Relaxed structures from a DFT study of a Si dangling bond (backed by three Si, a centre of the Pb family) near the interface of SiO2 on Si0.75Ge0.25(110) strained to Si

They can include metastable forms and reference structures, such as a clean host or a free molecule. Learned potentials proposed many of the starting structures, and made any amorphous part.

A reaction's end (Ge24H7O73Si128, net moment 1 μB), relaxed in r2SCAN:
232
Lattice="10.8886 0 0 0 11.5491 0 -0.1192 0.8476 31.2664" pbc="T T T"
Si 1.508 4.101 0.541
Si 1.492 0.328 0.613
Si 7.934 2.164 0.628
Si 7.969 6.083 0.629
Si 2.862 6.042 0.675
Si 1.463 7.905 0.65
Si 2.726 9.887 0.699
Si 6.633 0.219 0.846
Si 2.9 2.208 0.766
Si 6.685 4.139 0.831
Si 6.714 8.04 0.839
Si 8.076 9.94 0.8
Si 0.005 0.307 2.501
Si 9.496 2.206 2.45
Si 0.02 4.124 2.451
Si 9.497 6.029 2.461
Ge 0.017 7.955 2.569
Si 9.541 9.929 2.615
Si 4.029 6.052 2.708
Si 3.989 9.91 2.688
Si 5.348 0.252 2.776
Si 4.046 2.186 2.78
Ge 5.403 4.127 2.804
Ge 5.396 7.999 2.789
Si 1.238 0.274 4.538
Si 8.161 2.197 4.46
Si 1.285 4.163 4.485
Si 8.2 6.047 4.489
Si 6.785 0.293 4.611
Ge 2.614 2.203 4.638
Si 2.668 6.05 4.6
Si 1.3 7.947 4.608
Ge 2.644 9.906 4.631
Ge 8.185 9.907 4.596
Si 6.856 4.132 4.654
Si 6.824 7.95 4.666
Si 10.85 0.248 6.505
Ge 9.466 2.173 6.476
Ge -0.021 4.154 6.489
Si 4.08 6.045 6.502
Si 9.496 6.091 6.461
Si 10.862 7.983 6.547
Si 5.457 0.261 6.555
Ge 4.075 2.211 6.583
Si 5.469 4.147 6.551
Si 5.432 7.975 6.565
Si 4.08 9.902 6.558
Si 9.511 9.893 6.575
Ge 8.123 6.065 8.419
Ge 1.343 0.271 8.468
Si 6.79 0.268 8.485
Si 2.701 2.223 8.523
Si 8.124 2.192 8.464
Si 1.333 4.11 8.475
Si 6.774 4.105 8.489
Ge 2.716 6.053 8.472
Si 1.336 7.998 8.475
Si 6.747 8.008 8.52
Si 2.736 9.878 8.498
Si 8.145 9.9 8.493
Si 9.485 2.19 10.392
Si -0.015 4.089 10.404
Si 4.076 6.087 10.429
Ge 9.541 6.065 10.395
Si 0.016 8.021 10.431
Si 9.511 9.902 10.41
Si -0.037 11.823 10.437
Ge 5.407 11.818 10.442
Si 4.012 2.205 10.455
Ge 5.417 4.127 10.457
Si 5.429 7.99 10.475
Si 4.035 9.867 10.466
Si 8.132 2.195 12.325
Si 1.317 4.103 12.346
Si 2.678 2.19 12.381
Si 6.78 4.097 12.415
Ge 2.676 6.064 12.352
Ge 8.135 6.056 12.384
Si 1.312 8.023 12.405
Si 6.743 7.995 12.433
Si 2.708 9.905 12.416
Ge 8.162 9.902 12.385
Si 1.341 11.809 12.359
Si 6.774 11.837 12.402
Si 4.051 2.175 14.291
Ge 9.519 2.22 14.259
Si 5.424 4.074 14.337
Si 0.009 4.154 14.294
Ge 4.095 6.067 14.336
Si 9.535 6.07 14.304
Si 5.416 11.83 14.326
Si -0.021 7.983 14.354
Si 5.419 8.035 14.39
Si 4.029 9.924 14.389
Si 9.491 9.866 14.371
Ge 0.018 11.785 14.355
Si 1.456 4.104 16.154
Ge 8.084 6.068 16.193
Si 2.774 2.17 16.256
Ge 8.204 2.195 16.284
Si 6.752 4.102 16.268
Si 2.726 6.039 16.274
Si 8.077 9.898 16.251
Si 6.764 11.824 16.252
Ge 1.302 7.976 16.374
Si 6.681 8.019 16.383
Si 2.71 9.925 16.381
Si 1.351 11.849 16.351
Si 4.191 2.19 18.112
Si 0.181 4.208 18.065
Si 9.513 5.953 18.057
Si 9.673 2.326 18.195
Si 5.452 4.13 18.239
Si 4.028 5.999 18.218
Si 9.393 9.958 18.167
Si 5.459 11.789 18.211
Si 10.673 7.979 18.277
Si -0.053 11.792 18.269
Si 5.287 7.952 18.371
Si 3.995 9.979 18.388
O 8.635 2.758 19.406
O 8.596 5.512 19.362
O 1.024 4.396 19.482
O 6.435 11.745 19.537
O 6.386 4.108 19.603
O 3.11 6.002 19.586
O 8.51 10.098 19.56
O 0.783 11.486 19.653
O 6.103 7.681 19.801
O 3.118 10.287 19.763
Si 7.965 4.135 19.946
H 2.425 2.1 19.975
H 1.762 2.151 20.311
Si 1.913 5.348 20.447
Si 7.421 10.867 20.467
Si 0.292 7.924 20.568
Si 1.769 10.63 20.61
O 1.016 6.546 21.054
O 1.122 9.225 21.069
H 9.851 7.972 21.206
Si 6.107 8.199 21.329
O 6.636 9.729 21.311
O 8.267 4.146 21.508
O 8.09 11.898 21.515
O 2.505 4.489 21.67
O 4.624 8.22 21.999
O 1.977 11.483 21.958
O 6.989 7.226 22.3
O 4.968 4.008 22.585
O 3.149 2.102 22.657
Si 3.376 3.7 22.755
Si 7.712 0.849 23.007
O 6.623 2.034 23.007
Si 8.737 4.617 22.958
O 9.194 6.179 23.024
Si 2.106 0.984 23.18
O 9.986 3.736 23.453
Si 8.104 7.291 23.492
O 0.729 1.709 23.634
Si 6.098 3.432 23.611
Si 4.445 8.342 23.607
O 8.417 8.886 23.664
O 9.052 1.29 23.767
O 7.386 4.388 23.846
O 7.026 11.186 23.793
O 3.195 9.275 23.981
Si 10.229 2.305 24.176
O 4.135 6.867 24.222
O 5.816 8.945 24.241
O 2.947 4.096 24.277
Si 7.226 9.729 24.415
O 2.673 11.765 24.49
H 0.354 9.192 24.843
O 0.773 10.055 24.838
Si 2.371 10.25 24.981
O 5.348 3.282 25.05
O 7.83 6.866 25.054
Si 3.904 3.816 25.566
O 10.139 2.546 25.784
Si 3.627 6.707 25.757
O 2.023 6.973 25.857
O 7.581 9.933 25.979
O 10.303 7.171 26.113
O 9.087 4.896 26.332
O 4.019 5.245 26.33
Si 8.823 6.491 26.282
H 6.674 0.725 26.493
O 3.258 2.696 26.517
O 2.851 10.005 26.514
O 4.393 7.855 26.585
Si 0.815 7.042 26.927
Si 9.471 3.449 26.95
Si 6.761 10.906 27.002
O 5.294 10.299 27.197
Si 4.071 9.278 27.289
O 8.131 2.81 27.612
O 8.155 7.052 27.638
O 1.376 1.314 27.788
Si 2.651 2.288 27.945
O 0.881 5.758 27.878
O 1.012 8.306 27.9
O 10.478 3.588 28.215
O 7.474 10.892 28.454
O 9.865 12.041 28.544
O 2.178 3.633 28.721
O 9.681 9.439 28.707
O 3.744 1.492 28.84
Si 0.795 4.467 28.822
O 3.852 8.885 28.848
O 7.388 4.963 28.919
Si 7.457 3.363 28.981
Si 7.436 6.561 28.992
Si 0.539 12.134 28.957
O 5.933 2.85 29.066
O 5.929 7.158 29.08
Si 0.355 9.191 29.061
O 1.111 10.625 29.128
Si 8.933 10.825 29.092
Si 4.77 7.994 29.849
Si 4.806 2.072 29.911
O 8.31 2.917 30.299
O 8.326 6.989 30.291
O 0.661 1.343 30.387
O 0.55 4.878 30.369
O 0.471 8.524 30.527
O 3.79 6.981 30.654
O 8.87 10.916 30.7
O 5.524 0.912 30.777
H 3.555 10.751 30.828
O 4.003 3.059 30.911
O 5.514 9.01 30.861
H 5.592 5.034 30.981

A reaction's end (Ge24H7O73Si128, net moment 1 μB), relaxed in r2SCAN:
232
Lattice="10.8886 0 0 0 11.5491 0 -0.1192 0.8476 31.2664" pbc="T T T"
Si 1.508 4.098 0.544
Si 1.489 0.322 0.613
Si 7.93 2.159 0.633
Si 7.965 6.078 0.633
Si 1.461 7.9 0.649
Si 2.862 6.038 0.676
Si 2.723 9.882 0.699
Si 6.629 0.213 0.848
Si 2.896 2.202 0.766
Si 6.681 4.134 0.833
Si 6.711 8.036 0.839
Si 8.074 9.935 0.801
Si 0.001 0.304 2.5
Si 9.493 2.203 2.452
Si 0.017 4.122 2.452
Si 9.494 6.026 2.463
Ge 0.014 7.952 2.567
Si 9.538 9.925 2.616
Si 4.026 6.05 2.709
Si 3.985 9.906 2.689
Si 5.344 0.248 2.777
Si 4.043 2.182 2.779
Ge 5.399 4.124 2.806
Ge 5.392 7.997 2.79
Si 1.234 0.272 4.537
Si 8.158 2.196 4.461
Si 1.281 4.162 4.485
Si 8.197 6.046 4.491
Si 6.782 0.291 4.61
Ge 2.609 2.201 4.634
Si 2.664 6.049 4.599
Si 1.296 7.946 4.607
Ge 2.64 9.904 4.631
Ge 8.182 9.905 4.597
Si 6.853 4.131 4.654
Si 6.821 7.949 4.667
Si 10.845 0.248 6.504
Ge 9.461 2.173 6.476
Ge -0.026 4.154 6.489
Si 4.077 6.046 6.5
Si 9.491 6.092 6.464
Si 10.858 7.983 6.546
Si 5.455 0.261 6.552
Ge 4.073 2.211 6.574
Si 5.467 4.147 6.551
Si 5.43 7.975 6.566
Si 4.078 9.902 6.557
Si 9.507 9.892 6.577
Ge 8.118 6.067 8.423
Ge 1.34 0.271 8.465
Si 6.786 0.269 8.483
Si 2.696 2.225 8.508
Si 8.12 2.194 8.464
Si 1.33 4.112 8.472
Si 6.769 4.107 8.491
Ge 2.714 6.054 8.469
Si 1.334 7.999 8.472
Si 6.742 8.01 8.522
Si 2.734 9.878 8.495
Si 8.141 9.901 8.496
Si 4.007 2.207 10.435
Si 9.488 2.193 10.389
Si -0.016 4.093 10.403
Si 4.069 6.091 10.429
Ge 9.539 6.069 10.399
Si 0.015 8.023 10.428
Si 9.511 9.903 10.414
Si -0.038 11.823 10.433
Ge 5.4 11.819 10.437
Ge 5.412 4.131 10.458
Si 5.423 7.993 10.477
Si 4.027 9.867 10.466
Si 8.135 2.197 12.318
Si 1.31 4.111 12.349
Si 2.667 2.194 12.352
Si 6.785 4.1 12.41
Ge 2.67 6.073 12.353
Ge 8.131 6.062 12.388
Si 1.293 8.025 12.412
Si 6.74 8 12.433
Si 2.699 9.902 12.418
Ge 8.163 9.902 12.391
Si 1.336 11.809 12.359
Si 6.78 11.837 12.388
Si 4.076 2.175 14.231
Ge 9.512 2.222 14.258
Si 5.432 4.08 14.329
Si -0.009 4.165 14.293
Ge 4.106 6.071 14.324
Si 9.503 6.069 14.332
Si 5.425 11.826 14.304
Si -0.046 7.986 14.364
Si 5.429 8.04 14.397
Si 4.034 9.927 14.383
Si 9.464 9.873 14.401
Ge 0.006 11.784 14.353
Si 2.725 2.174 16.097
Si 1.461 4.112 16.136
Ge 8.053 6.041 16.241
Ge 8.187 2.194 16.275
Si 6.702 4.071 16.3
Si 2.737 6.042 16.254
Ge 1.331 7.983 16.342
Si 8.059 9.923 16.304
Si 6.723 11.844 16.259
Si 1.357 11.853 16.345
Si 6.683 8.021 16.402
Si 2.726 9.934 16.376
Si 0.205 4.189 18.059
Si 9.565 5.96 18.053
Si 9.657 2.341 18.178
Si 4.015 5.99 18.208
Si 10.72 7.981 18.233
Si 9.449 9.957 18.187
Si 5.441 4.128 18.31
Si -0.033 11.828 18.276
Si 5.476 11.777 18.255
Si 5.28 7.94 18.375
Si 3.997 9.973 18.394
H 2.855 2.126 18.877
Si 4.34 2.156 18.969
O 8.612 2.803 19.371
O 8.759 5.559 19.44
O 6.6 11.593 19.447
O 1.04 4.334 19.491
O 6.47 4.316 19.597
O 3.074 6.011 19.559
O 8.68 10.026 19.654
O 0.842 11.593 19.653
O 6.104 7.668 19.8
O 3.106 10.267 19.764
Si 8.033 4.204 19.959
H 4.655 2.127 20.428
Si 1.901 5.339 20.436
Si 0.275 7.919 20.537
Si 7.526 10.793 20.484
Si 1.761 10.647 20.599
O 1.001 6.542 21.03
O 1.06 9.255 21.025
H 9.831 7.941 21.163
Si 6.128 8.17 21.333
O 6.708 9.681 21.327
O 8.322 4.122 21.521
O 8.118 11.879 21.524
O 2.517 4.505 21.664
O 4.644 8.223 21.998
O 1.98 11.465 21.966
O 6.992 7.186 22.31
O 3.11 2.107 22.625
O 4.968 3.992 22.583
Si 3.371 3.698 22.746
Si 7.714 0.835 23.007
O 6.618 2.015 22.991
Si 8.757 4.602 22.979
O 9.207 6.165 23.045
Si 2.099 0.976 23.178
O 10.002 3.729 23.493
Si 8.106 7.269 23.503
Si 6.1 3.414 23.604
Si 4.453 8.338 23.605
O 0.717 1.676 23.653
O 8.42 8.863 23.669
O 9.036 1.29 23.788
O 7.391 4.366 23.841
O 7.027 11.168 23.788
O 3.206 9.274 23.977
Si 10.227 2.287 24.2
O 4.131 6.862 24.214
O 5.824 8.928 24.25
O 2.948 4.081 24.272
Si 7.232 9.715 24.416
O 2.694 11.768 24.484
H 0.365 9.203 24.829
O 0.786 10.065 24.829
O 5.348 3.263 25.043
Si 2.385 10.253 24.975
O 7.823 6.847 25.063
Si 3.906 3.804 25.56
Si 3.625 6.697 25.75
O 10.141 2.522 25.808
O 2.021 6.96 25.852
O 7.592 9.928 25.978
O 10.301 7.156 26.113
O 9.087 4.88 26.339
O 4.023 5.235 26.319
Si 8.822 6.475 26.288
O 3.259 2.69 26.517
O 2.859 10.003 26.509
H 6.673 12.265 26.49
O 4.389 7.844 26.582
Si 0.815 7.031 26.924
Si 9.47 3.435 26.963
Si 6.766 10.897 27
O 5.302 10.283 27.193
Si 4.074 9.268 27.285
O 8.127 2.799 27.622
O 8.158 7.041 27.644
O 1.375 1.308 27.786
Si 2.651 2.281 27.944
O 0.881 5.748 27.877
O 1.01 8.299 27.894
O 10.473 3.581 28.229
O 7.475 10.886 28.454
O 9.865 12.033 28.545
O 2.176 3.626 28.721
O 9.681 9.432 28.708
O 3.742 1.484 28.84
Si 0.795 4.461 28.826
O 3.852 8.878 28.844
O 7.385 4.955 28.925
Si 7.453 3.356 28.987
Si 7.435 6.553 28.997
Si 0.539 12.126 28.956
O 5.929 2.845 29.071
O 5.929 7.151 29.081
Si 0.356 9.183 29.058
O 1.112 10.617 29.125
Si 8.934 10.818 29.093
Si 4.768 7.988 29.848
Si 4.802 2.065 29.912
O 8.306 2.909 30.306
O 8.324 6.983 30.296
O 0.661 1.335 30.385
O 0.553 4.877 30.371
O 0.474 8.516 30.524
O 3.788 6.977 30.654
O 8.869 10.909 30.701
O 5.52 0.906 30.779
H 3.552 10.746 30.828
O 3.998 3.053 30.911
O 5.512 9.005 30.86
H 5.587 5.029 30.983

A reaction's end (Ge24H7O73Si128, net moment 1 μB), relaxed in HSE06:
232
Lattice="10.8886 0 0 0 11.5491 0 -0.1192 0.8476 31.2664" pbc="T T T"
Si 1.497 0.325 0.64
Si 1.509 4.098 0.554
Si 7.965 6.084 0.641
Si 7.934 2.17 0.653
Si 2.861 6.043 0.684
Si 1.465 7.906 0.667
Si 2.728 9.885 0.727
Si 2.9 2.208 0.787
Si 8.064 9.944 0.811
Si 6.628 0.227 0.866
Si 6.684 4.142 0.852
Si 6.709 8.039 0.853
Si 0.001 0.309 2.516
Si 9.495 2.208 2.469
Si 0.016 4.127 2.46
Si 9.493 6.028 2.472
Ge 0.012 7.955 2.581
Si 9.538 9.931 2.62
Si 4.024 6.052 2.718
Si 3.989 9.911 2.71
Si 5.345 0.253 2.794
Si 4.048 2.186 2.796
Ge 5.402 4.13 2.824
Ge 5.391 7.999 2.804
Si 1.233 0.274 4.548
Si 8.159 2.198 4.471
Si 1.282 4.167 4.49
Si 8.201 6.048 4.497
Si 6.784 0.295 4.623
Ge 2.607 2.204 4.647
Si 2.665 6.052 4.607
Si 1.297 7.947 4.618
Ge 2.641 9.907 4.647
Ge 8.184 9.909 4.602
Si 6.859 4.135 4.669
Si 6.825 7.948 4.678
Si 10.848 0.247 6.512
Ge 9.464 2.173 6.482
Ge -0.023 4.156 6.494
Si 4.08 6.047 6.503
Si 9.496 6.095 6.464
Si 5.458 0.261 6.562
Ge 4.076 2.212 6.588
Si 5.469 4.15 6.558
Si 5.432 7.975 6.572
Si 10.861 7.984 6.553
Si 4.083 9.903 6.568
Si 9.51 9.892 6.58
Ge 8.12 6.068 8.419
Ge 1.344 0.27 8.471
Si 6.791 0.269 8.488
Si 2.7 2.225 8.525
Si 8.122 2.193 8.467
Si 1.333 4.11 8.478
Si 6.773 4.105 8.492
Ge 2.716 6.055 8.471
Si 1.336 8.002 8.476
Si 6.745 8.012 8.523
Si 2.738 9.877 8.502
Si 8.143 9.901 8.494
Si 9.485 2.19 10.39
Si -0.015 4.087 10.404
Si 4.077 6.09 10.426
Ge 9.544 6.067 10.392
Si 0.017 8.026 10.428
Si 9.511 9.903 10.407
Si -0.039 11.823 10.435
Ge 5.404 11.819 10.441
Si 4.01 2.205 10.453
Ge 5.415 4.128 10.456
Si 5.429 7.991 10.477
Si 4.035 9.865 10.467
Si 8.131 2.196 12.318
Si 1.317 4.103 12.341
Ge 2.674 6.067 12.347
Si 2.675 2.189 12.374
Si 6.781 4.097 12.411
Ge 8.135 6.057 12.378
Si 1.312 8.027 12.398
Si 6.742 7.996 12.432
Si 2.708 9.906 12.411
Ge 8.162 9.903 12.381
Si 1.343 11.808 12.351
Si 6.774 11.839 12.399
Ge 9.523 2.22 14.247
Si 4.051 2.174 14.276
Si 5.421 4.073 14.325
Si 0.012 4.157 14.288
Ge 4.097 6.07 14.328
Si 9.54 6.073 14.293
Si -0.018 7.985 14.344
Ge 0.02 11.783 14.345
Si 5.415 11.83 14.318
Si 5.42 8.039 14.386
Si 4.03 9.925 14.381
Si 9.492 9.863 14.364
Si 1.461 4.105 16.143
Si 2.775 2.17 16.234
Si 6.756 4.102 16.244
Ge 8.083 6.073 16.175
Si 8.076 9.897 16.24
Si 6.766 11.821 16.238
Ge 8.203 2.195 16.268
Si 2.727 6.041 16.266
Si 1.357 11.85 16.336
Ge 1.301 7.977 16.364
Si 6.679 8.023 16.381
Si 2.709 9.925 16.367
Si 9.514 5.95 18.037
Si 4.211 2.189 18.071
Si 0.185 4.21 18.053
Si 9.677 2.331 18.173
Si 5.465 4.129 18.209
Si 4.033 5.989 18.205
Si 9.393 9.967 18.154
Si -0.049 11.8 18.248
Si 5.462 11.781 18.193
Si 10.662 7.982 18.26
Si 5.277 7.952 18.368
Si 3.988 9.982 18.374
O 8.6 5.503 19.338
O 8.65 2.757 19.389
O 1.019 4.39 19.474
O 8.518 10.121 19.547
O 6.425 11.733 19.524
O 6.398 4.097 19.57
O 3.122 5.961 19.572
O 0.785 11.51 19.633
O 3.112 10.306 19.743
O 6.085 7.686 19.799
H 2.522 2.093 19.926
Si 7.972 4.13 19.923
H 1.85 2.152 20.245
Si 1.914 5.34 20.433
Si 0.296 7.927 20.544
Si 7.419 10.87 20.455
Si 1.762 10.645 20.588
O 1.034 6.558 21.019
O 1.117 9.236 21.029
H 9.864 7.966 21.198
Si 6.109 8.201 21.326
O 6.648 9.724 21.294
O 8.266 4.144 21.484
O 8.071 11.905 21.508
O 2.484 4.493 21.672
O 1.949 11.484 21.946
O 4.634 8.228 22.006
O 6.992 7.231 22.296
O 3.101 2.102 22.645
O 4.941 3.982 22.574
Si 3.348 3.693 22.751
Si 8.715 4.609 22.941
Si 7.693 0.839 23.003
O 6.605 2.022 23.012
O 9.179 6.166 23.014
Si 2.071 0.979 23.172
O 9.949 3.719 23.451
Si 8.101 7.283 23.492
O 0.694 1.694 23.636
Si 6.075 3.422 23.599
Si 4.452 8.345 23.611
O 8.42 8.874 23.665
O 9.026 1.274 23.775
O 7.355 4.389 23.811
O 7.012 11.167 23.775
O 3.218 9.294 23.983
Si 10.198 2.294 24.179
O 4.114 6.878 24.223
O 5.83 8.922 24.248
O 2.935 4.087 24.275
Si 7.231 9.72 24.41
O 2.652 11.768 24.479
H 0.388 9.163 24.835
O 0.789 10.031 24.846
O 5.335 3.281 25.041
Si 2.382 10.253 24.981
O 7.84 6.858 25.054
Si 3.894 3.815 25.56
O 10.111 2.542 25.785
Si 3.614 6.708 25.757
O 2.013 6.968 25.872
O 7.593 9.944 25.966
O 10.299 7.154 26.138
O 9.069 4.889 26.342
O 4.012 5.245 26.316
Si 8.817 6.483 26.293
H 6.662 0.724 26.483
O 3.255 2.701 26.52
O 2.876 10.017 26.51
O 4.383 7.849 26.588
Si 0.812 7.044 26.948
Si 9.466 3.449 26.959
Si 6.772 10.908 26.993
O 5.317 10.28 27.199
Si 4.084 9.276 27.289
O 8.139 2.813 27.646
O 8.142 7.043 27.646
O 1.392 1.314 27.817
O 0.889 5.776 27.914
O 1.004 8.317 27.906
Si 2.661 2.296 27.953
O 10.491 3.601 28.204
O 7.496 10.905 28.435
O 9.883 12.042 28.572
O 2.183 3.642 28.719
O 9.689 9.447 28.734
O 3.763 1.513 28.843
Si 0.802 4.47 28.832
O 3.867 8.886 28.848
O 7.392 4.965 28.943
Si 7.467 3.369 29.011
Si 7.433 6.561 29.006
Si 0.555 12.131 28.983
O 5.946 2.86 29.103
O 5.926 7.15 29.096
Si 0.361 9.196 29.078
O 1.122 10.623 29.148
Si 8.939 10.832 29.102
Si 4.809 2.085 29.93
Si 4.77 7.993 29.858
O 8.317 2.931 30.331
O 8.318 6.992 30.306
O 0.676 1.332 30.413
O 0.559 4.86 30.382
O 0.484 8.53 30.54
O 3.783 6.991 30.663
O 8.84 10.923 30.705
O 5.516 0.926 30.803
O 3.993 3.062 30.926
O 5.515 9.001 30.872
H 3.559 10.752 30.859
H 5.588 5.031 31.005

A reaction's end (Ge24H7O73Si128, net moment 1 μB), relaxed in HSE06:
232
Lattice="10.8886 0 0 0 11.5491 0 -0.1192 0.8476 31.2664" pbc="T T T"
Si 1.494 0.326 0.644
Si 1.51 4.103 0.551
Si 7.96 6.086 0.643
Si 7.931 2.171 0.656
Si 2.861 6.046 0.684
Si 1.462 7.906 0.665
Si 2.725 9.886 0.728
Si 2.897 2.208 0.786
Si 6.702 8.041 0.849
Si 8.06 9.944 0.811
Si 6.625 0.228 0.866
Si 6.68 4.142 0.853
Si -0.002 0.31 2.52
Si 9.493 2.21 2.471
Si 0.014 4.129 2.457
Si 9.489 6.03 2.473
Ge 0.009 7.957 2.58
Si 9.534 9.933 2.621
Si 4.023 6.055 2.719
Si 3.985 9.913 2.712
Si 5.342 0.255 2.794
Si 4.044 2.188 2.798
Ge 5.4 4.132 2.826
Ge 5.389 8.002 2.804
Si 8.157 2.201 4.474
Si 1.279 4.17 4.49
Si 8.198 6.051 4.5
Si 1.229 0.277 4.554
Si 6.781 0.298 4.623
Si 2.662 6.055 4.607
Si 1.294 7.95 4.618
Ge 2.638 9.91 4.65
Ge 8.181 9.912 4.605
Ge 2.605 2.207 4.651
Si 6.857 4.137 4.671
Si 6.823 7.952 4.678
Si 10.846 0.251 6.521
Ge 9.461 2.176 6.487
Ge -0.025 4.159 6.495
Si 4.079 6.05 6.504
Si 9.492 6.098 6.468
Si 5.455 0.265 6.563
Ge 4.072 2.216 6.595
Si 5.467 4.153 6.56
Si 5.43 7.979 6.574
Si 10.858 7.988 6.555
Si 4.08 9.906 6.57
Si 9.508 9.896 6.584
Ge 8.117 6.071 8.424
Ge 1.342 0.275 8.483
Si 6.787 0.273 8.49
Si 2.698 2.23 8.535
Si 8.12 2.197 8.473
Si 1.332 4.114 8.479
Si 6.769 4.109 8.496
Ge 2.714 6.059 8.472
Si 1.335 8.006 8.477
Si 6.742 8.017 8.528
Si 2.737 9.881 8.505
Si 8.141 9.907 8.498
Si 9.485 2.194 10.395
Si -0.016 4.091 10.404
Si 4.073 6.096 10.429
Ge 9.544 6.073 10.395
Si 0.016 8.032 10.429
Si 9.511 9.91 10.412
Ge 5.401 11.823 10.444
Si 4.005 2.209 10.469
Ge 5.412 4.132 10.46
Si 5.425 7.997 10.481
Si 4.03 9.87 10.473
Si -0.037 11.829 10.452
Si 8.133 2.201 12.324
Si 1.312 4.105 12.344
Ge 2.665 6.074 12.346
Si 2.675 2.196 12.398
Si 6.789 4.106 12.406
Ge 8.139 6.067 12.383
Si 1.302 8.033 12.404
Si 6.742 8.003 12.435
Si 2.699 9.91 12.417
Ge 8.162 9.908 12.384
Si 1.336 11.815 12.382
Si 6.776 11.843 12.396
Si 4.073 2.191 14.29
Ge 9.513 2.223 14.264
Si 5.432 4.094 14.316
Si 0.007 4.157 14.289
Ge 4.096 6.078 14.319
Si 9.539 6.078 14.304
Si 5.409 11.83 14.306
Si -0.025 7.994 14.355
Si 5.418 8.046 14.388
Si 4.022 9.93 14.382
Si 9.481 9.869 14.376
Ge 0.012 11.788 14.385
Si 1.468 4.093 16.13
Si 2.811 2.175 16.25
Si 6.75 4.122 16.245
Ge 8.092 6.082 16.195
Si 6.731 11.817 16.239
Ge 8.156 2.186 16.264
Si 2.722 6.04 16.253
Si 8.065 9.913 16.25
Ge 1.312 7.983 16.364
Si 6.671 8.026 16.391
Si 2.716 9.936 16.377
Si 1.372 11.866 16.362
Si 0.171 4.173 18.021
Si 9.542 5.959 18.048
Si 9.441 9.955 18.128
Si 4.17 2.213 18.193
Si 9.6 2.328 18.159
Si 5.461 4.152 18.205
Si 4.008 5.996 18.2
Si 5.457 11.803 18.211
Si 10.706 7.985 18.282
Si 5.262 7.954 18.375
Si 3.986 9.996 18.389
Si 0.405 0.705 18.494
H 1.409 1.681 19.013
H 3.33 2.244 19.42
O 8.608 2.787 19.387
O 1.037 4.261 19.435
O 8.634 5.53 19.358
O 3.051 5.961 19.539
O 8.619 10.239 19.515
O 6.449 11.738 19.524
O 6.393 4.176 19.57
O 0.542 11.06 19.64
O 3.075 10.333 19.735
O 6.098 7.675 19.788
Si 7.964 4.171 19.929
Si 1.882 5.255 20.393
Si 7.475 10.9 20.438
Si 0.319 7.854 20.576
Si 1.719 10.499 20.618
O 0.924 6.405 20.992
O 1.282 9.036 21.136
H 9.887 7.99 21.22
O 6.747 9.705 21.247
Si 6.155 8.204 21.308
O 8.251 4.161 21.49
O 8.099 11.927 21.513
O 2.501 4.439 21.624
O 1.837 11.463 21.899
O 4.681 8.265 21.991
O 7.017 7.227 22.288
O 3.071 2.047 22.553
O 4.938 3.929 22.555
Si 3.346 3.63 22.706
Si 8.705 4.605 22.949
Si 7.705 0.827 23.013
O 6.622 2.011 23.026
O 9.19 6.155 23.035
Si 2.032 0.952 23.124
O 9.925 3.697 23.452
Si 8.113 7.278 23.498
O 0.684 1.692 23.626
Si 6.073 3.408 23.598
Si 4.477 8.345 23.595
O 8.44 8.867 23.671
O 9.025 1.244 23.815
O 7.339 4.394 23.813
O 7.007 11.143 23.751
O 3.245 9.297 23.962
Si 10.192 2.282 24.189
O 2.921 4.012 24.231
O 4.111 6.877 24.191
O 5.852 8.899 24.258
Si 7.247 9.711 24.411
O 2.639 11.753 24.426
H 0.406 9.131 24.821
O 0.801 10.002 24.818
O 5.326 3.268 25.035
Si 2.39 10.243 24.955
O 7.834 6.858 25.058
Si 3.872 3.789 25.531
Si 3.598 6.704 25.722
O 10.122 2.544 25.793
O 1.999 6.981 25.84
O 7.614 9.957 25.961
O 10.293 7.154 26.137
O 9.066 4.887 26.341
O 3.971 5.231 26.266
Si 8.812 6.481 26.295
H 6.652 0.721 26.486
O 3.242 2.687 26.509
O 2.887 10.018 26.485
O 4.369 7.832 26.569
Si 0.812 7.047 26.934
Si 9.469 3.451 26.964
Si 6.776 10.903 26.989
O 5.329 10.254 27.181
Si 4.085 9.263 27.269
O 8.143 2.811 27.649
O 8.141 7.042 27.648
O 1.387 1.313 27.82
Si 2.659 2.292 27.949
O 0.908 5.775 27.894
O 1.006 8.318 27.896
O 10.492 3.612 28.207
O 7.495 10.901 28.434
O 9.881 12.039 28.574
O 2.188 3.641 28.713
O 9.69 9.444 28.731
O 3.765 1.513 28.836
Si 0.811 4.478 28.824
O 3.868 8.88 28.831
O 7.392 4.963 28.944
Si 7.468 3.368 29.014
Si 7.43 6.559 29.008
Si 0.552 12.129 28.986
O 5.946 2.859 29.103
O 5.923 7.146 29.092
Si 0.363 9.194 29.072
O 1.122 10.621 29.145
Si 8.938 10.828 29.103
Si 4.807 2.084 29.928
Si 4.767 7.993 29.85
O 8.316 2.931 30.334
O 8.313 6.992 30.307
O 0.672 1.329 30.416
O 0.571 4.875 30.372
O 0.489 8.525 30.534
O 3.778 6.996 30.658
O 8.837 10.916 30.705
O 5.514 0.926 30.801
O 3.989 3.059 30.924
O 5.511 9.003 30.865
H 3.555 10.753 30.86
H 5.584 5.031 31.006
